Relaxed point defects in Sr2BiVO6 (Cmc21)

Each is one defect in a periodic cell, named by the atoms that it adds and removes. Nearby atoms may have rearranged, and its site needn't be the most stable one. Unless it was free, the lattice is the bulk crystal's, which may come from another functional.

Sr in place of one O atom (Bi6O35Sr13V6, charge +3, atomic moments summing to 0.7 μB), loosely relaxed in r2SCAN:
60
Lattice="-4.7059 6.1489 -5.715 -4.7059 -6.1489 -5.715 -9.4117 0 5.715" pbc="T T T"
O -9.396 0.414 -9.631
Sr -7.612 -1.398 -8.691
Sr -11.253 -1.256 -8.476
O -6.125 -0.196 -7.179
O -9.444 2.158 -7.229
O -15.385 -0.037 -7.065
O -12.721 0.045 -6.993
O -8.248 -3.309 -6.824
O -6.194 3.175 -6.799
O -9.264 -0.754 -6.643
V -9.448 -2.34 -5.998
Bi -4.847 -1.183 -5.855
Sr -6.595 -4.856 -5.835
Sr -7.575 1.327 -5.768
Bi -14.061 -1.013 -5.569
Sr -11.283 1.439 -5.62
O -9.4 -2.38 -4.278
O -5.926 0.042 -4.293
O -15.463 0.108 -4.259
O -4.837 3.755 -4.332
O -12.755 0.112 -4.134
O -5.991 -3.252 -3.881
O -3.273 -3.308 -3.758
O -12.718 -3.084 -3.766
O -9.344 0.675 -3.762
O -8.069 3.136 -3.799
O -10.792 2.996 -3.692
O -3.267 0.285 -3.289
V -4.68 -4.182 -3.234
V -14.115 -3.811 -3.116
V -9.384 2.266 -3.054
Sr -7.775 -1.126 -2.942
Bi -4.986 1.51 -2.856
Sr -11.28 -1.326 -2.808
Bi -14.16 1.061 -2.792
Sr -12.142 4.82 -2.785
Bi -9.35 -4.938 -2.588
Sr -4.611 -1.545 -2.475
O -5.979 0.105 -1.486
O -14.17 -3.628 -1.378
O -9.404 2.3 -1.342
O -12.813 -0.07 -1.215
O -7.906 -2.931 -1.123
O -10.679 -3.046 -0.956
O -12.817 3.133 -0.968
O -9.386 -0.643 -0.871
O -6.24 3.249 -0.891
V -9.277 -2.271 -0.319
V -14.223 3.886 -0.335
Sr -12.226 -4.799 -0.088
Sr -7.54 1.35 0.062
Sr -11.329 1.419 0.069
Bi -4.647 -1.06 0.58
O -9.152 -2.432 1.394
O -6.007 0.208 1.587
O -3.272 0.187 1.593
O -10.759 3.075 1.844
O -9.379 0.703 2.018
Sr -10.855 -1.296 2.653
O -9.492 -0.648 4.732

Sr in place of one O atom (Bi6O35Sr13V6, charge +1, atomic moments summing to 0.6 μB), loosely relaxed in r2SCAN:
60
Lattice="-4.7059 6.1489 -5.715 -4.7059 -6.1489 -5.715 -9.4117 0 5.715" pbc="T T T"
O -9.453 0.45 -9.441
Sr -7.558 -1.365 -8.538
O -6.107 0.078 -7.157
O -15.429 -0.057 -7.052
O -12.767 -0.035 -7.054
O -9.366 2.271 -7.066
O -6.163 3.323 -6.677
O -9.565 -0.628 -6.561
O -7.876 -2.761 -6.393
V -9.411 -2.196 -5.874
Sr -6.584 -4.687 -5.672
Sr -11.259 1.345 -5.676
Bi -14.1 -1.072 -5.585
Sr -7.457 1.457 -5.634
O -5.907 -0.082 -4.311
O -15.487 0.003 -4.251
O -9.535 -2.252 -4.165
O -12.792 0.066 -4.242
O -4.746 3.803 -4.239
O -8.353 3.408 -3.884
O -12.753 -3.13 -3.796
O -9.211 0.755 -3.802
O -5.892 -3.163 -3.729
O -3.163 -3.407 -3.61
O -10.977 2.813 -3.641
V -4.621 -4.133 -3.053
V -14.13 -3.9 -3.125
V -9.446 2.313 -3.079
Sr -7.714 -1.191 -2.949
Bi -14.186 1.124 -2.856
Sr -11.366 -1.351 -2.796
Bi -5.401 1.585 -2.76
Sr -12.134 4.77 -2.77
Sr -6.598 4.847 -2.798
Sr -4.437 -1.306 -2.684
Bi -9.393 -4.996 -2.617
O -12.831 0.082 -1.477
O -14.125 -3.85 -1.405
O -6.125 -0.094 -1.394
O -9.399 2.35 -1.358
O -7.985 -3.042 -1.174
O -9.401 -0.692 -0.986
O -10.746 -3.079 -0.933
O -5.98 3.023 -0.875
O -12.799 3.118 -0.923
V -9.312 -2.304 -0.376
V -14.136 3.944 -0.247
Bi -14.089 -1.075 -0.15
Sr -12.261 -4.861 -0.018
Sr -11.342 1.33 0.045
Sr -7.598 1.287 0.039
Bi -4.704 -1.017 0.407
O -12.469 -0.5 1.231
O -9.105 -2.394 1.332
O -3.323 0.219 1.548
O -6.049 0.165 1.591
O -9.405 0.641 1.922
O -10.814 3.001 1.934
Sr -10.786 -1.379 2.626
O -9.319 -0.601 4.813

Sr in place of one O atom (Bi6O35Sr13V6, charge -1, atomic moments summing to 0.6 μB), loosely relaxed in r2SCAN:
60
Lattice="-4.7059 6.1489 -5.715 -4.7059 -6.1489 -5.715 -9.4117 0 5.715" pbc="T T T"
O -9.626 0.73 -9.446
Sr -7.444 -1.439 -8.429
O -6.094 0.101 -7.15
O -15.435 -0.118 -7.008
O -12.755 -0.074 -7.047
O -9.404 2.395 -7.011
O -6.138 3.263 -6.797
O -9.445 -0.594 -6.551
O -8.016 -2.934 -6.449
V -9.463 -2.188 -5.871
Sr -11.239 1.308 -5.678
Sr -7.471 1.474 -5.657
Sr -6.596 -4.679 -5.564
Bi -14.069 -1.106 -5.576
O -5.972 -0.127 -4.348
O -4.512 4.388 -4.281
O -15.446 -0.029 -4.221
O -12.751 0.034 -4.24
O -9.497 -2.267 -4.15
O -9.269 0.695 -3.768
Bi -4.936 2.046 -3.836
O -12.659 -3.231 -3.72
O -5.892 -2.898 -3.7
O -10.969 2.841 -3.667
O -8.289 3.267 -3.7
O -3.155 -3.319 -3.589
V -4.656 -3.898 -3.014
V -9.492 2.247 -3.023
Sr -7.698 -1.202 -2.886
Sr -11.341 -1.389 -2.776
Bi -14.149 1.113 -2.829
Sr -12.198 4.805 -2.788
Sr -6.54 4.837 -2.827
Bi -9.408 -5.024 -2.593
Sr -4.476 -0.897 -2.643
O -12.827 0.025 -1.483
O -14.141 -3.92 -1.386
O -9.472 2.224 -1.302
O -8.047 -3.152 -1.159
O -6.209 -0.424 -1.117
O -9.469 -0.803 -1.004
O -12.729 3.123 -1.038
O -10.801 -3.185 -0.879
O -6.171 3.249 -0.782
V -9.363 -2.396 -0.36
V -14.101 3.829 -0.288
Bi -14.124 -1.12 -0.135
Sr -7.5 1.311 -0.021
Sr -12.346 -5.01 0.065
Sr -11.424 1.323 0.107
Bi -4.81 -1.101 0.469
O -12.461 -0.611 1.16
O -9.131 -2.454 1.347
O -3.359 0.225 1.581
O -6.086 0.185 1.65
O -9.411 0.594 1.897
O -10.698 3.02 1.921
Sr -10.825 -1.45 2.64
V -9.374 2.182 2.604
O -9.353 -0.675 4.697

Sr in place of one O atom (Bi6O35Sr13V6, charge -3, atomic moments summing to 0.9 μB), loosely relaxed in r2SCAN:
60
Lattice="-4.7059 6.1489 -5.715 -4.7059 -6.1489 -5.715 -9.4117 0 5.715" pbc="T T T"
O -9.617 0.679 -9.613
Sr -7.467 -1.404 -8.448
O -6.104 0.093 -7.147
O -15.402 -0.118 -7.01
O -12.708 -0.068 -7.019
O -9.407 2.571 -6.934
O -5.999 3.162 -6.823
O -10.892 -2.836 -6.563
O -9.419 -0.546 -6.578
O -8.039 -2.901 -6.473
V -9.478 -2.147 -5.908
Sr -11.222 1.389 -5.694
Sr -7.49 1.525 -5.686
Bi -14.024 -1.094 -5.598
Sr -6.637 -4.689 -5.532
O -5.995 -0.129 -4.355
O -4.455 4.327 -4.311
O -9.545 -2.26 -4.189
O -15.414 -0.045 -4.22
O -12.729 0.054 -4.24
O -9.257 0.65 -3.76
Bi -4.904 1.981 -3.829
O -12.685 -3.195 -3.703
O -5.983 -2.963 -3.71
O -8.344 3.263 -3.671
O -11.022 2.715 -3.555
O -3.06 -3.42 -3.54
V -4.664 -3.98 -2.977
V -9.498 2.191 -2.986
Sr -7.706 -1.265 -2.918
Sr -12.106 4.83 -2.86
Sr -6.521 4.878 -2.897
Sr -11.338 -1.352 -2.788
Bi -14.157 1.115 -2.818
Bi -9.397 -4.986 -2.607
Sr -4.549 -1.062 -2.642
O -12.842 0.008 -1.469
O -14.155 -3.947 -1.388
O -9.458 2.184 -1.259
O -6.297 -0.433 -1.174
O -8.097 -3.113 -1.108
O -13.998 5.42 -1.065
O -9.513 -0.764 -1.004
O -12.597 3.131 -1.031
O -10.846 -3.127 -0.829
V -9.406 -2.34 -0.324
V -13.997 3.799 -0.31
Bi -14.147 -1.138 -0.109
Sr -7.462 1.338 -0.062
Sr -12.359 -4.997 0.12
Sr -11.414 1.279 0.129
Bi -4.793 -1.087 0.397
O -12.497 -0.63 1.187
O -9.15 -2.382 1.382
O -6.089 0.379 1.634
O -3.36 0.258 1.669
O -9.431 0.607 1.88
O -10.728 3.015 1.94
V -9.389 2.184 2.605
Sr -10.888 -1.487 2.709

Sr in place of one Bi atom (Bi5O36Sr13V6, charge -1), loosely relaxed in r2SCAN:
60
Lattice="-4.7059 6.1489 -5.715 -4.7059 -6.1489 -5.715 -9.4117 0 5.715" pbc="T T T"
O -9.414 0.689 -9.53
Sr -7.563 -1.347 -8.583
O -6.132 -0.05 -7.189
O -9.409 2.334 -7.173
O -15.462 -0.073 -7.113
O -12.761 -0.064 -7.11
O -8.009 -3.026 -6.647
O -9.43 -0.684 -6.642
O -6.102 3.136 -6.638
V -9.41 -2.287 -5.979
Sr -6.573 -4.855 -5.731
Sr -11.255 1.321 -5.719
Sr -7.518 1.285 -5.714
Sr -4.704 -1.304 -5.589
Bi -14.109 -1.06 -5.607
O -9.387 -2.332 -4.262
O -15.469 0.015 -4.289
O -12.758 0.021 -4.291
O -4.729 3.847 -4.257
O -6.142 0.089 -4.141
O -6.078 -3.092 -3.879
O -3.331 -3.092 -3.888
O -12.711 -3.124 -3.783
O -9.441 0.644 -3.793
O -10.823 3.003 -3.796
O -8.043 3.007 -3.799
V -4.703 -3.855 -3.174
V -14.098 -3.851 -3.083
V -9.429 2.244 -3.128
Sr -11.239 -1.314 -2.875
Bi -9.407 -5.115 -2.75
Sr -7.559 -1.332 -2.83
Bi -4.715 0.986 -2.806
Sr -12.265 4.79 -2.847
Sr -6.58 4.768 -2.838
Bi -14.109 0.981 -2.692
O -12.683 -0.048 -1.464
O -9.42 2.277 -1.409
O -14.111 -3.698 -1.345
O -6.065 -0.113 -1.319
O -3.365 -0.127 -1.327
O -10.818 -3.02 -0.935
O -8.026 -3.047 -0.928
O -9.393 -0.675 -0.914
O -12.72 3.145 -0.912
O -6.116 3.118 -0.908
V -9.416 -2.279 -0.264
V -14.123 3.89 -0.26
Sr -12.251 -4.851 -0.01
Sr -11.312 1.295 0.023
Sr -7.562 1.318 0.018
Bi -4.717 -1.063 0.118
O -9.416 -2.294 1.452
O -6.059 0.064 1.502
O -3.351 0.06 1.496
O -12.689 0.089 1.581
O -10.774 3.022 1.923
O -9.371 0.677 2.033
Sr -11.27 -1.342 2.877
O -9.411 -0.648 4.803

Sr in place of one Bi atom (Bi5O36Sr13V6, charge -2, atomic moments summing to 0.9 μB), loosely relaxed in r2SCAN:
60
Lattice="-4.7059 6.1489 -5.715 -4.7059 -6.1489 -5.715 -9.4117 0 5.715" pbc="T T T"
O -9.418 0.65 -9.52
Sr -7.571 -1.338 -8.598
O -6.132 -0.072 -7.18
O -15.466 -0.072 -7.104
O -12.755 -0.064 -7.114
O -9.41 2.336 -7.118
O -8.023 -3.037 -6.665
O -6.099 3.117 -6.666
O -9.428 -0.683 -6.628
V -9.412 -2.291 -5.984
Sr -6.548 -4.845 -5.705
Sr -11.245 1.326 -5.723
Sr -7.53 1.284 -5.727
Sr -4.709 -1.342 -5.554
Bi -14.101 -1.068 -5.605
O -9.387 -2.345 -4.265
O -15.452 0.007 -4.286
O -12.755 0.018 -4.29
O -4.732 3.792 -4.269
O -6.148 0.119 -4.13
O -6.086 -3.048 -3.946
O -3.332 -3.045 -3.944
O -12.686 -3.129 -3.79
O -9.445 0.655 -3.789
O -10.823 3.016 -3.787
O -8.04 3.023 -3.793
V -4.709 -3.837 -3.16
V -14.102 -3.845 -3.079
V -9.427 2.254 -3.128
Sr -11.246 -1.331 -2.873
Sr -6.548 4.814 -2.855
Sr -7.532 -1.35 -2.845
Bi -4.718 0.999 -2.798
Sr -12.28 4.818 -2.849
Bi -9.415 -5.118 -2.746
Bi -14.106 0.967 -2.669
O -12.681 -0.063 -1.448
O -9.419 2.285 -1.41
O -14.107 -3.656 -1.32
O -6.068 -0.122 -1.306
O -3.36 -0.129 -1.319
O -8.024 -3.055 -0.933
O -10.813 -3.024 -0.936
O -9.389 -0.678 -0.917
O -12.719 3.131 -0.938
O -6.123 3.124 -0.919
O -14.115 5.486 -0.91
V -9.413 -2.282 -0.268
V -14.123 3.869 -0.273
Sr -12.271 -4.84 0.031
Sr -11.299 1.293 0.038
Sr -7.572 1.32 0.033
Bi -4.708 -1.071 0.115
O -9.413 -2.307 1.451
O -6.061 0.064 1.505
O -3.357 0.065 1.501
O -12.697 0.119 1.588
O -10.797 3.021 1.909
O -9.373 0.669 2.004
Sr -11.291 -1.349 2.856

V in place of one O atom (Bi6O35Sr12V7, charge +1, atomic moments summing to 3.5 μB), loosely relaxed in r2SCAN:
60
Lattice="-4.7059 6.1489 -5.715 -4.7059 -6.1489 -5.715 -9.4117 0 5.715" pbc="T T T"
O -9.239 0.733 -9.514
Sr -7.673 -1.196 -8.654
O -6.278 0.328 -7.315
O -12.793 -0.081 -7.076
O -15.476 -0.039 -7.109
O -9.24 2.176 -6.876
O -7.882 -2.868 -6.567
O -9.611 -0.731 -6.627
O -6.107 3.303 -6.608
V -9.399 -2.286 -5.943
Sr -11.241 1.302 -5.708
Bi -14.148 -1.032 -5.607
Sr -6.434 -4.665 -5.459
Sr -7.35 1.495 -5.443
O -6.036 -0.349 -4.516
O -15.45 0.146 -4.296
O -9.472 -2.352 -4.233
O -12.776 0.06 -4.249
O -4.762 3.87 -4.213
O -12.76 -3.122 -3.838
V -4.613 -1.509 -3.758
O -3.298 0.012 -3.835
O -9.34 0.615 -3.687
O -10.962 2.822 -3.688
O -8.181 3.093 -3.672
O -5.934 -3.046 -3.514
O -3.17 -2.942 -3.514
V -9.509 2.204 -3.022
V -4.503 -3.944 -2.865
Sr -7.672 -1.318 -2.863
Bi -14.11 1.209 -2.922
Sr -11.299 -1.32 -2.846
Sr -6.628 4.716 -2.765
Sr -12.162 4.767 -2.845
Bi -9.387 -5.103 -2.726
Bi -4.451 1.152 -2.319
O -6.02 -0.18 -1.5
O -14.128 -3.863 -1.436
O -12.929 -0.013 -1.421
O -9.528 2.243 -1.302
O -8.073 -3.105 -1.009
O -10.843 -2.974 -0.941
O -9.364 -0.698 -0.918
O -5.95 2.912 -0.938
O -12.732 3.184 -0.882
Bi -14.55 -1.222 -0.66
V -9.404 -2.3 -0.284
V -14.103 3.977 -0.21
Sr -12.254 -4.755 -0.02
Sr -7.6 1.241 -0.007
Bi -4.569 -0.955 0.073
Sr -11.464 1.311 0.124
O -9.339 -2.353 1.445
O -5.966 0.019 1.431
O -3.242 0.124 1.526
O -9.454 0.68 1.88
O -10.844 3.071 1.949
V -9.445 2.278 2.551
Sr -10.949 -1.216 2.911
O -9.354 -0.558 4.871

V in place of one O atom (Bi6O35Sr12V7, charge +3), loosely relaxed in r2SCAN:
60
Lattice="-4.7059 6.1489 -5.715 -4.7059 -6.1489 -5.715 -9.4117 0 5.715" pbc="T T T"
O -9.444 0.575 -9.437
Sr -7.716 -1.491 -8.686
O -6.55 0.152 -7.176
O -12.834 -0.217 -7.14
O -15.526 -0.086 -7.057
O -9.399 2.329 -7.051
O -6.081 2.904 -7.024
O -7.978 -2.936 -6.676
O -9.506 -0.652 -6.537
V -9.392 -2.27 -5.944
Sr -11.265 1.248 -5.782
Sr -6.57 -4.717 -5.677
Bi -14.132 -1.151 -5.738
Bi -4.753 -0.983 -5.612
Sr -7.792 1.285 -5.392
O -12.802 -0.051 -4.364
O -4.903 3.645 -4.4
O -6.089 0.049 -4.252
O -9.3 -2.359 -4.216
O -15.751 0.532 -4.061
O -5.368 -2.879 -3.972
O -12.755 -3.126 -3.86
O -10.835 3.203 -3.877
O -8.107 3.071 -3.734
O -9.61 0.787 -3.635
V -14.153 -3.823 -3.16
V -9.543 2.418 -3.059
V -4.522 -4.03 -3.01
Sr -11.232 -1.408 -2.876
Bi -13.132 1.463 -2.889
Sr -6.571 4.783 -2.858
Sr -7.365 -1.565 -2.785
Bi -9.438 -5.105 -2.75
Bi -4.716 1.016 -2.71
V -15.835 1.41 -2.599
O -14.179 -3.717 -1.444
O -6.04 -0.085 -1.389
O -12.741 -0.012 -1.371
O -3.33 -0.011 -1.351
O -9.523 2.57 -1.324
O -8.106 -3.156 -0.931
O -10.883 -3.011 -0.93
O -6.037 3.081 -0.93
O -12.695 3.154 -0.906
O -14.222 5.39 -0.923
O -9.373 -0.723 -0.819
V -14.194 3.757 -0.379
Sr -12.383 -4.828 -0.217
V -9.461 -2.342 -0.234
Sr -7.576 1.351 -0.068
Sr -11.209 1.272 0.06
Bi -4.676 -0.986 0.163
O -9.498 -2.453 1.507
O -12.808 -0.076 1.469
O -6.063 0.147 1.469
O -3.338 0.155 1.508
O -10.825 3.066 1.835
O -9.471 0.678 1.992
Sr -7.608 -1.218 2.782
Sr -11.214 -1.179 2.877

V in place of one O atom (Bi6O35Sr12V7, charge +5, atomic moments summing to 1.8 μB), loosely relaxed in r2SCAN:
60
Lattice="-4.7059 6.1489 -5.715 -4.7059 -6.1489 -5.715 -9.4117 0 5.715" pbc="T T T"
O -9.314 0.866 -9.541
Sr -7.608 -1.27 -8.736
O -6.001 -0.243 -7.226
O -15.506 0.041 -7.159
O -12.814 -0.016 -7.178
O -8.202 -3.377 -6.971
O -9.389 2.142 -6.95
O -9.274 -0.823 -6.728
O -6.121 3.09 -6.638
V -9.379 -2.394 -6.062
Bi -14.18 -0.975 -5.662
Sr -7.5 1.144 -5.677
Sr -11.429 1.454 -5.725
Sr -6.571 -4.591 -5.505
O -9.208 -2.454 -4.361
O -12.813 0.092 -4.269
O -15.5 0.211 -4.319
O -5.936 -0.107 -4.209
O -4.741 3.566 -4.148
O -10.635 3.061 -3.885
O -12.74 -3.081 -3.788
O -9.386 0.57 -3.71
O -7.906 2.891 -3.723
O -6.047 -2.927 -3.503
O -3.364 0.258 -3.477
O -3.416 -2.679 -3.426
V -4.721 -1.206 -3.295
V -14.166 -3.711 -3.105
V -9.347 2.186 -3.091
Sr -11.192 -1.307 -3.011
V -4.668 -3.832 -2.911
Bi -14.127 1.116 -2.877
Bi -9.429 -5.082 -2.793
Bi -4.896 1.605 -2.785
Sr -12.173 4.678 -2.781
Sr -6.572 4.843 -2.814
Sr -7.742 -1.273 -2.738
O -5.266 -0.505 -1.609
O -12.674 -0.065 -1.47
O -9.44 2.279 -1.386
O -14.24 -3.419 -1.338
O -8.328 -3.116 -1.089
O -12.787 3.065 -0.906
O -6.167 3.106 -0.898
O -11.077 -2.7 -0.778
O -9.281 -0.605 -0.732
O -14.156 5.44 -0.72
Bi -13.987 -1.277 -0.435
V -9.523 -2.237 -0.208
V -14.159 3.785 -0.192
Sr -12.293 -4.753 -0.094
Sr -11.297 1.33 0.076
Sr -7.624 1.333 0.151
Bi -4.684 -1.362 0.416
O -3.312 0.001 1.337
O -6.06 -0.105 1.386
O -9.344 -2.433 1.506
O -10.763 3.155 1.788
O -9.464 0.785 2.134
Sr -10.925 -1.221 2.952

V in place of one O atom (Bi6O35Sr12V7, charge -1, atomic moments summing to 3.2 μB), loosely relaxed in r2SCAN:
60
Lattice="-4.7059 6.1489 -5.715 -4.7059 -6.1489 -5.715 -9.4117 0 5.715" pbc="T T T"
O -9.044 0.73 -9.445
Sr -7.508 -1.265 -8.517
O -12.738 -0.148 -7.199
O -15.434 -0.086 -7.12
O -5.934 0.037 -7.113
O -9.149 2.191 -6.963
O -9.308 -0.866 -6.713
O -6.053 3.286 -6.591
O -8.089 -3.426 -6.461
V -9.468 -2.43 -5.991
Sr -11.262 1.317 -5.823
Bi -14.096 -1.074 -5.662
Sr -5.982 -4.676 -5.49
Sr -7.35 1.39 -5.54
O -6.101 -0.367 -4.366
O -12.736 0.058 -4.354
O -7.804 -5.76 -4.294
O -9.572 -2.447 -4.264
O -4.645 4.073 -4.264
O -15.39 0.044 -4.245
O -8.454 3.206 -3.966
O -12.747 -3.078 -3.937
O -9.31 0.595 -3.791
O -3.098 -3.031 -3.684
O -5.875 -3.194 -3.518
O -11.153 2.614 -3.533
V -14.085 -3.827 -3.172
V -9.557 2.174 -3.119
V -4.404 -3.872 -2.962
Sr -6.695 4.635 -2.974
Bi -9.345 -5.133 -2.861
Sr -7.661 -1.529 -2.947
Sr -11.281 -1.31 -2.911
Bi -5.021 1.033 -2.936
Sr -12.251 4.791 -2.882
Bi -14.026 1.104 -2.84
O -13.929 -3.729 -1.464
O -6.398 -0.14 -1.513
O -12.677 0.052 -1.503
O -9.359 2.299 -1.416
O -8.235 -3.186 -0.988
O -9.403 -0.676 -0.959
O -6.154 3.006 -1.018
O -10.969 -2.868 -0.917
O -12.673 3.264 -0.896
V -3.806 0.712 -0.489
V -9.501 -2.251 -0.273
V -14.062 4.047 -0.26
Bi -5.268 -1.514 -0.151
Sr -12.091 -4.796 0.007
Bi -13.977 -1.062 -0.006
Sr -7.608 1.258 -0.01
Sr -11.283 1.431 -0.031
O -12.783 0.107 1.336
O -5.986 -0.048 1.437
O -9.477 -2.241 1.451
O -9.417 0.709 1.91
O -10.806 3.067 1.947
Sr -11.271 -1.113 2.901
O -9.346 -0.503 4.764

V in place of one O atom (Bi6O35Sr12V7, charge -3, atomic moments summing to 1.8 μB), loosely relaxed in r2SCAN:
60
Lattice="-4.7059 6.1489 -5.715 -4.7059 -6.1489 -5.715 -9.4117 0 5.715" pbc="T T T"
O -9.339 0.795 -9.528
Sr -7.583 -1.109 -8.478
O -15.477 -0.207 -7.141
O -12.783 -0.143 -7.146
O -6.072 0.247 -7.144
O -9.248 2.272 -7.041
O -9.541 -0.669 -6.737
O -6.24 3.394 -6.498
O -11.071 -2.8 -6.446
V -9.439 -2.256 -5.908
O -7.578 -2.192 -5.757
Bi -4.95 -1.116 -5.787
Sr -11.181 1.165 -5.803
Bi -14.081 -1.12 -5.658
Sr -6.531 -4.486 -5.452
Sr -7.496 1.436 -5.539
O -4.622 4.272 -4.369
O -3.536 -0.367 -4.255
O -6.148 -0.053 -4.275
O -12.714 -0.035 -4.283
O -15.387 0.08 -4.297
O -9.642 -2.633 -4.172
O -12.677 -3.36 -3.776
O -9.389 0.461 -3.772
O -5.673 -2.87 -3.708
O -11.008 2.646 -3.66
O -8.217 2.924 -3.597
Sr -7.735 -1.563 -3.122
V -4.401 -3.823 -3.044
V -9.556 2.013 -3.003
Sr -12.164 4.686 -2.962
Bi -9.422 -5.187 -2.89
Bi -14.015 1.085 -2.86
Sr -11.324 -1.479 -2.84
V -4.927 -0.143 -2.815
Sr -6.586 4.653 -2.816
Bi -3.881 2.078 -2.128
O -6.237 -0.558 -1.472
O -14.132 -3.825 -1.42
O -12.813 -0.076 -1.429
O -9.596 2.013 -1.28
O -9.394 -0.877 -1.08
O -8.045 -3.245 -1.011
O -12.819 3.095 -0.952
O -10.833 -3.15 -0.943
V -9.391 -2.418 -0.341
V -14.125 4.046 -0.327
Sr -7.429 1.271 -0.15
Sr -12.264 -4.927 -0.079
Bi -4.607 -1.251 -0.09
Sr -11.554 1.333 0.192
O -9.366 -2.321 1.39
O -6.045 0.015 1.396
O -3.258 0.067 1.425
O -9.712 0.678 1.858
O -10.67 3.263 1.86
O -12.297 -3.329 2.064
V -9.47 2.253 2.558
Sr -11.176 -1.262 2.827
O -9.288 -0.596 4.541

V in place of one O atom (Bi6O35Sr12V7, charge +2, atomic moments summing to 2.6 μB), loosely relaxed in r2SCAN:
60
Lattice="-4.7059 6.1489 -5.715 -4.7059 -6.1489 -5.715 -9.4117 0 5.715" pbc="T T T"
O -9.166 0.801 -9.541
Sr -7.637 -1.175 -8.585
O -15.515 0.009 -7.18
O -6.026 0.097 -7.245
O -12.83 -0.114 -7.116
O -9.15 1.92 -6.852
O -7.876 -2.896 -6.577
O -9.7 -0.841 -6.63
O -6.076 3.301 -6.626
V -9.411 -2.383 -5.964
Sr -11.289 1.28 -5.761
Bi -14.22 -1.009 -5.627
Sr -6.408 -4.623 -5.46
Sr -7.232 1.413 -5.445
O -6.117 -0.545 -4.482
O -9.499 -2.451 -4.251
O -12.816 0.052 -4.279
O -15.496 0.211 -4.317
O -4.76 3.948 -4.215
O -3.46 -0.066 -4.023
O -12.769 -3.086 -3.877
O -8.201 3.05 -3.804
O -9.352 0.561 -3.686
O -10.982 2.767 -3.72
O -3.351 -2.779 -3.356
V -4.824 -1.459 -3.326
V -14.163 -3.782 -3.16
O -6.047 -3.139 -3.245
V -9.506 2.175 -3.083
Sr -11.294 -1.293 -2.904
Bi -14.086 1.208 -2.924
Sr -12.138 4.736 -2.908
Bi -9.359 -5.123 -2.782
V -4.547 -3.969 -2.801
Sr -7.815 -1.367 -2.839
Sr -6.672 4.609 -2.747
Bi -4.352 1.249 -2.36
O -5.832 -0.329 -1.788
O -12.714 0.149 -1.459
O -14.154 -3.669 -1.431
O -9.457 2.28 -1.364
O -8.241 -3.179 -0.987
O -5.908 2.741 -0.974
O -10.999 -2.795 -0.853
O -12.699 3.331 -0.864
O -9.282 -0.665 -0.844
Bi -14.108 -1.087 -0.385
V -9.485 -2.267 -0.234
V -14.116 4.056 -0.212
Sr -12.286 -4.761 -0.101
Bi -4.445 -0.965 0.021
Sr -7.613 1.233 0.01
Sr -11.389 1.451 0.083
O -5.914 -0.049 1.307
O -9.393 -2.331 1.493
O -3.178 0.083 1.497
O -9.495 0.749 1.926
O -10.849 3.145 1.922
Sr -11.001 -1.142 2.888
O -9.454 -0.47 4.871

V in place of one O atom (Bi6O35Sr12V7, charge +4, atomic moments summing to 2.7 μB), loosely relaxed in r2SCAN:
60
Lattice="-4.7059 6.1489 -5.715 -4.7059 -6.1489 -5.715 -9.4117 0 5.715" pbc="T T T"
O -9.341 0.765 -9.539
Sr -7.655 -1.277 -8.69
O -6.09 -0.121 -7.222
O -12.812 -0.036 -7.154
O -15.501 0.063 -7.126
O -9.391 2.129 -6.95
O -8.092 -3.23 -6.826
O -9.392 -0.807 -6.692
O -6.128 3.132 -6.648
V -9.404 -2.394 -6.037
Sr -11.365 1.378 -5.7
Bi -14.185 -0.986 -5.637
Sr -7.505 1.251 -5.642
Sr -6.52 -4.642 -5.534
O -9.303 -2.425 -4.317
O -15.503 0.199 -4.295
O -5.954 0.005 -4.166
O -12.82 0.095 -4.242
O -4.768 3.655 -4.199
O -10.698 3.059 -3.868
O -12.734 -3.07 -3.793
O -9.417 0.596 -3.698
O -7.965 2.922 -3.717
O -3.305 0.176 -3.593
O -6.006 -2.961 -3.539
O -3.321 -2.853 -3.452
V -4.664 -1.361 -3.359
V -14.15 -3.734 -3.108
V -9.399 2.213 -3.08
V -4.646 -3.918 -2.919
Sr -11.213 -1.291 -2.945
Bi -14.144 1.153 -2.872
Bi -9.413 -5.089 -2.78
Sr -7.715 -1.278 -2.791
Bi -4.857 1.453 -2.819
Sr -12.169 4.721 -2.77
Sr -6.59 4.788 -2.804
O -5.298 -0.411 -1.627
O -14.197 -3.485 -1.35
O -12.739 -0.04 -1.411
O -9.49 2.294 -1.37
O -8.21 -3.134 -1.081
O -6.134 3.018 -0.935
O -12.775 3.107 -0.903
O -10.958 -2.761 -0.832
O -9.225 -0.627 -0.777
O -14.156 5.486 -0.8
Bi -14.13 -1.219 -0.405
V -9.429 -2.258 -0.236
V -14.161 3.846 -0.216
Sr -12.285 -4.71 -0.041
Sr -11.342 1.347 0.121
Sr -7.636 1.35 0.12
Bi -4.724 -1.315 0.363
O -3.325 -0.003 1.329
O -6.07 -0.071 1.399
O -9.298 -2.43 1.485
O -10.773 3.158 1.842
O -9.451 0.774 2.067
Sr -10.925 -1.254 2.894
